Relaxed structures from a DFT study of CH3NC(CH3)NCH2 adsorbed on Al/Sc-terminated Al3Sc(111) precovered with 12.1 N per nm²

They can include metastable forms and reference structures, such as a clean host or a free molecule. Learned potentials proposed many of the starting structures, and made any amorphous part.

A slab (Al48C4H8N16Sc16), relaxed in rev-vdW-DF2 with the first 32 atoms held:
92
Lattice="11.5808 0 0 -5.7904 10.0292 0 0 0 25" pbc="T T F"
Sc 0 0 6
Al 2.895 0 6
Sc 5.79 0 6
Al 8.686 0 6
Al -1.448 2.507 6
Al 1.448 2.507 6
Al 4.343 2.507 6
Al 7.238 2.507 6
Sc -2.895 5.015 6
Al 0 5.015 6
Sc 2.895 5.015 6
Al 5.79 5.015 6
Al -4.343 7.522 6
Al -1.448 7.522 6
Al 1.448 7.522 6
Al 4.343 7.522 6
Al 1.448 0.836 8.364
Al 4.343 0.836 8.364
Al 7.238 0.836 8.364
Al 10.133 0.836 8.364
Sc 0 3.343 8.364
Al 2.895 3.343 8.364
Sc 5.79 3.343 8.364
Al 8.686 3.343 8.364
Al -1.448 5.85 8.364
Al 1.448 5.85 8.364
Al 4.343 5.85 8.364
Al 7.238 5.85 8.364
Sc -2.895 8.358 8.364
Al 0 8.358 8.364
Sc 2.895 8.358 8.364
Al 5.79 8.358 8.364
Al 7.3 4.23 10.53
Al 1.475 4.144 10.639
Al 3.002 6.606 10.613
Al -0.107 1.71 10.705
Sc 5.865 6.674 10.733
Al -4.34 9.203 10.662
Al 4.273 9.223 10.742
Al 1.383 9.251 10.693
Al 5.658 1.589 10.792
Al -2.752 6.694 10.847
Al -1.427 9.188 10.824
Sc 8.551 1.704 10.86
Sc 0.19 6.697 10.884
Sc 2.823 1.655 10.995
Al -1.402 4.204 10.994
Al 4.558 4.079 11.156
N 4.018 9.298 12.728
Al 4.206 7.494 12.843
N -2.731 6.748 12.87
Sc 0.07 0.074 13.049
N -1.554 4.159 13.029
N 5.905 6.679 12.994
N 4.543 4.123 13.137
Sc 2.613 4.906 13.095
Sc 8.105 4.899 13.111
Al -4.234 7.782 13.087
N 8.294 1.836 13.187
Al -1.194 7.735 13.232
Al 2.355 9.995 13.199
Al 10.06 2.354 13.319
N 0.332 6.693 13.314
N 2.754 1.662 13.372
Al -2.807 9.875 13.416
Al 4.508 2.325 13.486
Al -0.09 4.966 13.677
Al 1.312 2.44 14.202
Al 5.04 5.549 14.232
N 3.367 6.556 14.211
Al 1.754 7.44 14.246
N -0.243 1.553 14.331
N 1.308 4.193 14.476
N -1.62 8.991 14.469
Al 7.262 2.328 14.631
N 1.581 9.179 14.652
N 5.59 1.737 14.818
N 7.431 4.266 15.177
Sc -0.153 9.877 15.409
C 6.297 5.105 15.716
H 6.697 6.045 16.142
N 8.473 2.543 16.158
C 8.326 3.843 16.162
H 10.362 1.666 16.395
H 5.811 4.553 16.543
H -2.765 5.83 16.806
C 9.426 1.805 16.968
H -1.466 4.614 17.02
C -2.552 4.79 17.082
H 9.014 0.806 17.167
H 9.635 2.313 17.921
H 8.729 4.63 18.13

A slab (Al48C4H8N16Sc16), relaxed in rev-vdW-DF2 with the first 32 atoms held:
92
Lattice="11.5808 0 0 -5.7904 10.0292 0 0 0 25" pbc="T T F"
Sc 0 0 6
Al 2.895 0 6
Sc 5.79 0 6
Al 8.686 0 6
Al -1.448 2.507 6
Al 1.448 2.507 6
Al 4.343 2.507 6
Al 7.238 2.507 6
Sc -2.895 5.015 6
Al 0 5.015 6
Sc 2.895 5.015 6
Al 5.79 5.015 6
Al -4.343 7.522 6
Al -1.448 7.522 6
Al 1.448 7.522 6
Al 4.343 7.522 6
Al 1.448 0.836 8.364
Al 4.343 0.836 8.364
Al 7.238 0.836 8.364
Al 10.133 0.836 8.364
Sc 0 3.343 8.364
Al 2.895 3.343 8.364
Sc 5.79 3.343 8.364
Al 8.686 3.343 8.364
Al -1.448 5.85 8.364
Al 1.448 5.85 8.364
Al 4.343 5.85 8.364
Al 7.238 5.85 8.364
Sc -2.895 8.358 8.364
Al 0 8.358 8.364
Sc 2.895 8.358 8.364
Al 5.79 8.358 8.364
Al 7.239 4.126 10.637
Al -0.008 1.681 10.678
Sc 2.808 1.704 10.709
Al 1.36 4.259 10.727
Al -2.828 6.722 10.664
Al 3.023 6.668 10.719
Al -4.324 9.188 10.724
Al -1.533 9.223 10.668
Al 1.533 9.226 10.692
Sc 8.705 1.684 10.766
Al 4.333 4.119 10.762
Al 5.709 1.572 10.889
Al -1.49 4.296 10.89
Al 4.466 9.152 10.933
Sc 5.92 6.589 10.952
Sc 0.086 6.868 11.001
N 5.596 1.477 12.849
N -1.58 4.239 12.836
N 8.62 1.628 12.921
N 4.357 9.136 12.907
Sc 2.803 4.912 13.135
Al 2.698 9.847 13.126
Al 7.064 2.48 13.246
Al -0.068 5.158 13.173
Sc -0.122 9.391 13.232
Sc 8.234 5.233 13.321
Al 4.405 7.381 13.315
Sc 0.238 0.253 13.393
Al 4.211 2.559 13.372
N 6.078 6.555 13.365
N 0.015 7.023 13.383
Al 10.029 2.575 13.507
Al 5.501 4.847 13.951
N 2.77 1.932 14.31
N 7.003 3.908 14.294
N 3.221 6.482 14.281
N 1.16 4.655 14.449
Al -4.293 7.561 14.396
N -0.276 1.881 14.504
Al 1.215 2.846 14.629
Al 2.912 0.134 14.695
N -2.869 6.547 14.741
N -4.447 9.288 14.709
Al 1.428 6.601 14.771
Al -1.313 7.415 14.757
N -1.354 9.254 14.754
C 1.926 9.675 15.062
H 7.091 0.479 15.429
H 2.96 9.893 15.41
N 1.479 8.401 15.562
N 0.011 6.938 16.279
C 0.597 8.183 16.504
H -0.934 5.218 16.995
C -0.532 6.158 17.395
H -0.883 9.305 17.543
H 6.54 0.013 17.554
C 0.196 9.098 17.605
H -1.357 6.682 17.905
H 0.251 5.918 18.134
H 0.396 8.619 18.577

A slab (Al48N14Sc16), relaxed in rev-vdW-DF2 with the first 32 atoms held:
78
Lattice="11.5808 0 0 -5.7904 10.0292 0 0 0 25" pbc="T T F"
Sc 0 0 6
Al 2.895 0 6
Sc 5.79 0 6
Al 8.686 0 6
Al -1.448 2.507 6
Al 1.448 2.507 6
Al 4.343 2.507 6
Al 7.238 2.507 6
Sc -2.895 5.015 6
Al 0 5.015 6
Sc 2.895 5.015 6
Al 5.79 5.015 6
Al -4.343 7.522 6
Al -1.448 7.522 6
Al 1.448 7.522 6
Al 4.343 7.522 6
Al 1.448 0.836 8.364
Al 4.343 0.836 8.364
Al 7.238 0.836 8.364
Al 10.133 0.836 8.364
Sc 0 3.343 8.364
Al 2.895 3.343 8.364
Sc 5.79 3.343 8.364
Al 8.686 3.343 8.364
Al -1.448 5.85 8.364
Al 1.448 5.85 8.364
Al 4.343 5.85 8.364
Al 7.238 5.85 8.364
Sc -2.895 8.358 8.364
Al 0 8.358 8.364
Sc 2.895 8.358 8.364
Al 5.79 8.358 8.364
Al -4.38 9.176 10.603
Al -0.085 1.694 10.661
Al 1.471 4.168 10.656
Al 7.225 4.151 10.661
Sc 5.845 6.635 10.743
Al -2.775 6.728 10.722
Al 2.997 6.666 10.662
Al -1.39 9.22 10.749
Al 5.677 1.622 10.783
Sc 8.597 1.689 10.832
Al 1.425 9.254 10.752
Sc 2.775 1.59 10.876
Al 4.303 4.107 10.907
Al -1.377 4.186 10.918
Sc 0.153 6.718 10.931
Al 4.302 9.172 10.895
N -2.537 7.001 12.741
N 4.325 4.003 12.876
Al -4.153 7.862 12.909
N 4.333 9.207 12.861
N -1.362 4.22 13.003
Sc 8.429 5.113 12.976
N 6.089 6.596 13.035
Sc 0.291 0.256 13.067
N 8.566 1.744 13.06
Sc 2.676 5.12 13.235
Al 4.306 2.203 13.292
Al 6.97 2.557 13.269
N 0.375 6.798 13.338
Al 4.48 7.458 13.312
Al -1.058 7.97 13.285
Al 2.721 9.981 13.341
Al -1.412 2.459 13.409
N 2.606 1.498 13.516
Al 5.803 4.835 13.519
Al -0.022 5.09 13.802
Al -2.953 9.8 14.101
Al 1.329 2.542 14.347
Al 1.746 7.568 14.316
N -0.203 1.622 14.419
N 5.705 1.882 14.387
N 3.289 6.672 14.356
N 1.373 4.288 14.555
N -1.425 9.086 14.677
N 1.693 9.31 14.661
Sc 5.871 0.189 15.359
